Relaxed structures: Pnma LaRhO3(001) on F-43m GaAs(110)

1 cell of LaRhO3(001) on 2 of GaAs(110), with [100] along [001]; the film is strained by +1.4% and −1.2% in the plane and +0.1% along its normal. The learned potential PET-MAD placed the film on the substrate, for up to three pairs of terminations. DFT then relaxed up to 6 Å on each side of the interface, with the rest of the substrate held and the rest of the film rigid, and the same atoms of each slab alone.

The strained slab of Pnma LaRhO3(001) alone (16 La, 48 O and 16 Rh atoms), relaxed in r2SCAN+rVV10:
80
Lattice="0 5.6497 0 -7.9899 0 0 0 0 34.56" pbc="T T F"
O -6.268 1.44 6.687
O -1.977 1.467 6.712
O -4.164 5.323 7.211
La -4.125 2.176 7.449
La -0.118 2.533 7.544
Rh -6.117 5.397 7.724
Rh -2.192 5.417 7.763
O -0.182 5.02 7.936
O -5.814 3.509 8.708
O -2.599 3.584 8.747
O -2.787 0.746 9.352
O -6.04 0.565 9.501
O -0.277 2.211 9.852
La -4.276 4.807 10.296
Rh -6.255 2.353 10.373
Rh -2.273 2.375 10.379
La -0.289 5.444 10.423
O -4.268 2.453 10.918
O -6.693 4.027 11.473
O -1.88 4.045 11.478
O -6.674 1.218 12.069
O -1.883 1.206 12.056
O -4.291 5.257 12.623
La -0.293 2.669 13.061
Rh -6.291 5.158 13.143
Rh -2.294 5.159 13.142
La -4.298 2.001 13.219
O -0.298 5.069 13.662
O -5.917 3.44 14.211
O -2.71 3.458 14.225
O -5.91 0.621 14.831
O -2.704 0.632 14.822
O -0.298 2.248 15.381
La -4.297 4.825 15.825
Rh -6.29 2.334 15.902
Rh -2.296 2.333 15.901
La -0.292 5.495 15.978
O -4.291 2.432 16.421
O -6.671 4.048 16.973
O -1.88 4.032 16.989
O -6.674 1.218 17.59
O -1.883 1.206 17.578
O -4.291 5.257 18.145
La -0.293 2.669 18.583
La -4.298 2.001 18.74
Rh -6.291 5.158 18.664
Rh -2.294 5.159 18.663
O -0.298 5.069 19.184
O -5.917 3.44 19.732
O -2.71 3.458 19.746
O -2.704 0.632 20.344
O -5.91 0.621 20.352
O -0.298 2.248 20.902
La -4.297 4.825 21.347
Rh -6.29 2.334 21.423
Rh -2.296 2.333 21.422
La -0.292 5.495 21.499
O -4.291 2.432 21.942
O -6.671 4.048 22.494
O -1.88 4.032 22.51
O -6.692 1.204 23.095
O -1.883 1.204 23.088
O -4.277 5.244 23.655
La -0.296 2.624 24.14
Rh -6.271 5.167 24.2
Rh -2.283 5.172 24.2
La -4.283 1.948 24.275
O -0.283 5.045 24.73
O -5.99 3.389 25.087
O -2.632 3.426 25.117
O -5.865 0.664 25.878
O -2.665 0.676 25.874
O -0.271 2.171 26.618
Rh -6.222 2.534 26.841
Rh -2.29 2.536 26.838
La -0.252 5.345 27.025
La -4.249 4.941 27.111
O -4.263 2.498 27.333
O -6.402 4.219 27.864
O -2.098 4.225 27.858
